Relaxed structures: Fd-3m LaRu2(100) on P63mc MgTe(11-20)

2 cells of LaRu2(100) on 1 of MgTe(11-20), with [010] along [0001]; the film is strained by +3.0% and −2.9% in the plane and +0.2% along its normal. The learned potential PET-MAD placed the film on the substrate, for up to three pairs of terminations. DFT then relaxed up to 6 Å on each side of the interface, with the rest of the substrate held and the rest of the film rigid, and the same atoms of each slab alone.

The interface (14 La, 16 Mg, 28 Ru and 16 Te atoms), relaxed in r2SCAN+rVV10:
74
Lattice="7.4361 0 0 0 7.8884 0 0 0 44.8" pbc="T T F"
Te 4.574 1.471 7.169
Te 0.86 6.427 7.172
Mg 7.114 0.871 7.89
Mg 3.399 7.025 7.892
Te 0.951 2.617 9.626
Mg 3.771 2.609 9.554
Mg 0.056 5.284 9.552
Te 4.671 5.275 9.623
Mg 0.02 1.315 11.902
Te 4.665 1.315 11.902
Te 0.947 6.574 11.902
Mg 3.738 6.574 11.902
Te 0.947 2.63 14.179
Mg 3.738 2.63 14.179
Mg 0.02 5.259 14.179
Te 4.665 5.259 14.179
Mg 0.02 1.315 16.456
Te 4.665 1.315 16.456
Te 0.947 6.574 16.456
Mg 3.738 6.574 16.456
Te 0.97 2.662 18.714
Te 4.684 5.22 18.69
Mg 3.761 2.6 18.759
Mg 0.033 5.287 18.757
Te 4.706 1.21 20.996
Mg 0.031 1.34 20.952
Mg 3.789 6.492 20.992
Te 1.007 6.639 21.015
Te 4.74 4.842 23.004
Te 1.089 2.746 23.175
Mg 0.013 5.47 23.313
Mg 3.94 1.978 23.582
Ru 5.723 5.966 25.306
La 6.883 0.809 25.448
Ru 2.096 1.792 25.49
Ru 0.24 3.911 25.501
Ru 4.139 7.837 25.495
La 2.971 4.809 25.679
Ru 5.697 3.842 26.942
Ru 0.345 5.978 26.9
Ru 4.273 1.953 26.954
Ru 2.054 7.66 26.97
La 1.228 2.866 28.005
La 4.977 6.844 28.096
Ru 0.282 0.041 28.918
Ru 5.937 1.794 28.866
Ru 3.964 4.019 28.858
Ru 2.218 5.819 28.923
La 3.14 0.955 29.934
La 6.867 4.857 29.906
Ru 0.336 1.913 30.906
Ru 2.248 3.884 30.889
Ru 4.054 5.857 30.906
Ru 5.966 7.828 30.889
La 5.006 2.889 31.903
La 1.288 6.834 31.903
Ru 2.168 1.957 32.792
Ru 0.369 3.887 32.829
Ru 5.886 5.901 32.792
Ru 4.087 7.831 32.829
La 6.883 0.927 33.75
La 3.165 4.872 33.75
Ru 5.949 3.871 34.719
Ru 2.231 7.815 34.719
Ru 3.946 1.822 34.836
Ru 0.228 5.766 34.836
La 1.298 2.93 35.757
La 5.016 6.874 35.757
Ru 5.826 1.872 36.471
Ru 2.108 5.816 36.471
Ru 0.198 0.05 36.556
Ru 3.916 3.994 36.556
La 2.428 0.33 37.697
La 6.146 4.275 37.697

The strained slab of Fd-3m LaRu2(100) alone (14 La and 28 Ru atoms), relaxed in r2SCAN+rVV10:
42
Lattice="7.4361 0 0 0 7.8884 0 0 0 25.6" pbc="T T F"
La 6.779 0.947 6.586
La 3.073 4.886 6.607
Ru 2.12 1.86 6.732
Ru 0.47 3.866 6.729
Ru 5.849 5.806 6.732
Ru 4.207 7.825 6.725
Ru 4.225 2 8.122
Ru 5.705 3.82 8.127
Ru 0.512 5.945 8.119
Ru 1.986 7.768 8.122
La 1.245 2.886 9.23
La 4.967 6.833 9.228
Ru 0.275 0.06 10.08
Ru 5.922 1.798 10.062
Ru 3.993 4.007 10.083
Ru 2.206 5.74 10.06
La 3.131 0.921 11.118
La 6.851 4.867 11.12
Ru 0.326 1.905 12.103
Ru 2.239 3.877 12.085
Ru 4.044 5.849 12.103
Ru 5.957 7.821 12.085
La 4.996 2.882 13.099
La 1.278 6.826 13.099
Ru 2.158 1.95 13.989
Ru 0.359 3.88 14.025
Ru 5.876 5.894 13.989
Ru 4.077 7.824 14.025
La 6.874 0.92 14.947
La 3.156 4.864 14.947
Ru 5.939 3.863 15.915
Ru 2.221 7.807 15.915
Ru 3.936 1.814 16.032
Ru 0.218 5.758 16.032
La 1.288 2.922 16.953
La 5.006 6.866 16.953
Ru 5.817 1.864 17.668
Ru 2.099 5.808 17.668
Ru 0.189 0.042 17.752
Ru 3.907 3.986 17.752
La 2.419 0.323 18.894
La 6.137 4.267 18.894

The interface (14 La, 16 Mg, 28 Ru and 16 Te atoms), relaxed in r2SCAN+rVV10:
74
Lattice="7.4361 0 0 0 7.8884 0 0 0 43.2" pbc="T T F"
Te 4.574 1.471 6.697
Te 0.86 6.427 6.7
Mg 7.114 0.871 7.418
Mg 3.399 7.025 7.42
Mg 3.771 2.609 9.083
Mg 0.056 5.284 9.081
Te 0.951 2.617 9.154
Te 4.671 5.275 9.151
Mg 0.02 1.315 11.43
Te 4.665 1.315 11.43
Te 0.947 6.574 11.43
Mg 3.738 6.574 11.43
Te 0.947 2.63 13.707
Mg 3.738 2.63 13.707
Mg 0.02 5.259 13.707
Te 4.665 5.259 13.707
Mg 0.02 1.315 15.985
Te 4.665 1.315 15.985
Te 0.947 6.574 15.985
Mg 3.738 6.574 15.985
Te 0.962 2.62 18.229
Te 4.717 5.271 18.217
Mg 3.754 2.657 18.26
Mg 0.085 5.269 18.354
Mg 7.38 1.117 20.334
Mg 3.688 6.735 20.31
Te 4.61 1.424 20.582
Te 0.955 6.436 20.79
Te 0.922 2.43 22.559
Te 4.774 5.704 22.65
Mg 2.47 4.451 23.5
La 5.323 2.542 23.645
Mg 7.33 6.018 23.719
La 2.48 0.188 24.339
Ru 5.221 1.099 25.79
Ru 3.408 3.286 25.84
Ru 1.618 5.432 25.755
Ru 7.311 7.707 25.761
La 0.618 2.668 26.148
La 4.613 6.095 26.107
Ru 5.495 3.389 27.297
Ru 7.101 5.391 27.361
Ru 1.778 7.354 27.371
Ru 3.269 1.343 27.482
La 6.317 0.434 28.473
La 2.638 4.402 28.491
Ru 1.605 1.554 29.318
Ru 7.279 3.375 29.266
Ru 5.408 5.408 29.295
Ru 3.656 7.286 29.331
La 4.517 2.395 30.373
La 0.799 6.339 30.373
Ru 7.336 1.422 31.278
Ru 1.705 3.394 31.295
Ru 3.618 5.366 31.278
Ru 5.424 7.338 31.295
La 2.659 0.431 32.331
La 6.377 4.375 32.331
Ru 5.518 1.329 33.283
Ru 3.53 3.474 33.284
Ru 1.8 5.273 33.283
Ru 7.249 7.418 33.284
La 0.807 2.4 34.148
La 4.525 6.345 34.148
Ru 3.739 1.518 35.215
Ru 5.317 3.305 35.228
Ru 0.021 5.462 35.215
Ru 1.599 7.25 35.228
Ru 1.664 1.415 36.636
Ru 7.435 3.368 36.636
Ru 5.383 5.36 36.636
Ru 3.717 7.312 36.636
La 6.372 0.445 36.682
La 2.654 4.389 36.682

The strained slab of Fd-3m LaRu2(100) alone (14 La and 28 Ru atoms), relaxed in r2SCAN+rVV10:
42
Lattice="7.4361 0 0 0 7.8884 0 0 0 25.6" pbc="T T F"
La 5.395 3.401 6.56
La 1.872 0.139 6.705
Ru 5.151 1.275 7.834
Ru 3.204 3.434 7.93
Ru 7.221 7.543 7.886
Ru 1.464 5.33 8.043
La 4.479 6.302 8.526
La 0.551 2.45 8.912
Ru 3.304 1.339 9.524
Ru 6.999 5.32 9.606
Ru 5.289 3.375 9.675
Ru 1.851 7.233 9.71
La 6.258 0.423 10.688
La 2.557 4.318 10.751
Ru 5.34 5.353 11.57
Ru 3.473 7.305 11.599
Ru 1.623 1.335 11.718
Ru 7.133 3.444 11.739
La 4.408 2.378 12.618
La 0.69 6.322 12.618
Ru 7.227 1.404 13.523
Ru 1.596 3.377 13.54
Ru 3.509 5.348 13.523
Ru 5.314 7.321 13.54
La 2.55 0.414 14.576
La 6.268 4.358 14.576
Ru 5.408 1.311 15.528
Ru 3.421 3.457 15.529
Ru 1.69 5.255 15.528
Ru 7.139 7.401 15.529
La 0.698 2.383 16.393
La 4.416 6.327 16.393
Ru 3.63 1.5 17.46
Ru 5.207 3.288 17.473
Ru 7.348 5.445 17.46
Ru 1.489 7.232 17.473
La 6.262 0.428 18.927
Ru 1.555 1.398 18.881
Ru 7.325 3.351 18.881
La 2.544 4.372 18.927
Ru 5.273 5.342 18.881
Ru 3.607 7.295 18.881

The interface (14 La, 16 Mg, 28 Ru and 16 Te atoms), relaxed in r2SCAN+rVV10:
74
Lattice="7.4361 0 0 0 7.8884 0 0 0 43.2" pbc="T T F"
Te 4.574 1.471 6.629
Te 0.86 6.427 6.632
Mg 7.114 0.871 7.35
Mg 3.399 7.025 7.352
Mg 3.771 2.609 9.014
Mg 0.056 5.284 9.012
Te 0.951 2.617 9.086
Te 4.671 5.275 9.083
Mg 0.02 1.315 11.362
Te 4.665 1.315 11.362
Te 0.947 6.574 11.362
Mg 3.738 6.574 11.362
Te 0.947 2.63 13.639
Mg 3.738 2.63 13.639
Mg 0.02 5.259 13.639
Te 4.665 5.259 13.639
Mg 0.02 1.315 15.916
Te 4.665 1.315 15.916
Te 0.947 6.574 15.916
Mg 3.738 6.574 15.916
Te 1.04 2.773 18.011
Mg 7.402 5.325 18.201
Mg 3.832 2.592 18.281
Te 4.632 5.273 18.268
Mg 7.332 1.412 20.054
Te 1.087 6.819 20.284
Te 4.65 1.297 20.681
Mg 3.881 6.434 20.756
Te 1.085 2.667 22.233
Te 5.729 4.845 22.325
Mg 1.171 5.556 22.821
Mg 2.561 0.443 22.938
La 6.234 0.114 23.557
Ru 3.91 6.225 23.622
Ru 6.923 3.448 24.259
La 3.403 3.571 24.276
Ru 1.933 6.771 25.097
Ru 3.86 0.428 25.446
Ru 5.565 2.199 25.729
Ru 0.72 4.815 25.72
La 1.206 1.533 26.353
La 5.101 5.615 26.377
Ru 6.038 0.555 27.449
Ru 2.34 4.497 27.428
Ru 0.223 6.52 27.444
Ru 3.959 2.605 27.454
La 6.828 3.566 28.441
La 3.082 7.521 28.407
Ru 0.277 0.593 29.407
Ru 2.173 2.644 29.395
Ru 3.995 4.538 29.407
Ru 5.891 6.589 29.395
La 4.941 1.607 30.375
La 1.223 5.551 30.375
Ru 2.122 0.633 31.281
Ru 0.317 2.606 31.298
Ru 5.84 4.577 31.281
Ru 4.035 6.55 31.298
La 3.078 3.607 32.285
La 6.796 7.551 32.285
Ru 3.857 0.496 33.22
Ru 0.139 4.44 33.22
Ru 5.869 2.629 33.284
Ru 2.151 6.573 33.284
La 1.212 1.63 34.295
La 4.93 5.574 34.295
Ru 5.651 0.679 35.121
Ru 4.068 2.506 35.11
Ru 1.933 4.623 35.121
Ru 0.35 6.45 35.11
La 6.732 3.53 36.385
La 3.014 7.474 36.385
Ru 0.005 0.337 36.626
Ru 3.723 4.281 36.626

The strained slab of Fd-3m LaRu2(100) alone (14 La and 28 Ru atoms), relaxed in r2SCAN+rVV10:
42
Lattice="7.4361 0 0 0 7.8884 0 0 0 25.92" pbc="T T F"
La 3.151 3.626 6.746
Ru 4.458 5.816 6.652
La 6.746 7.443 6.913
Ru 6.335 4.119 7.038
Ru 3.985 0.499 8.136
Ru 2.41 6.598 8.089
Ru 5.599 2.214 8.188
Ru 0.756 4.935 8.196
La 1.259 1.649 9.043
La 5.049 5.462 9.324
Ru 6.04 0.549 10.035
Ru 3.916 2.614 10.036
Ru 2.309 4.503 10.099
Ru 0.296 6.661 10.051
La 6.87 3.533 11.122
La 3.12 7.571 11.108
Ru 0.303 0.609 12.095
Ru 2.199 2.66 12.084
Ru 4.021 4.553 12.095
Ru 5.917 6.604 12.084
La 4.967 1.622 13.064
La 1.249 5.566 13.064
Ru 2.148 0.648 13.969
Ru 0.343 2.621 13.987
Ru 5.866 4.592 13.969
Ru 4.061 6.565 13.987
La 3.104 3.622 14.974
La 6.822 7.567 14.974
Ru 3.883 0.511 15.908
Ru 0.165 4.456 15.908
Ru 5.895 2.644 15.973
Ru 2.177 6.588 15.973
La 1.238 1.645 16.984
La 4.956 5.589 16.984
Ru 5.677 0.694 17.81
Ru 4.094 2.521 17.798
Ru 1.959 4.638 17.81
Ru 0.376 6.465 17.798
La 6.758 3.545 19.074
La 3.04 7.489 19.074
Ru 0.031 0.352 19.314
Ru 3.749 4.296 19.314
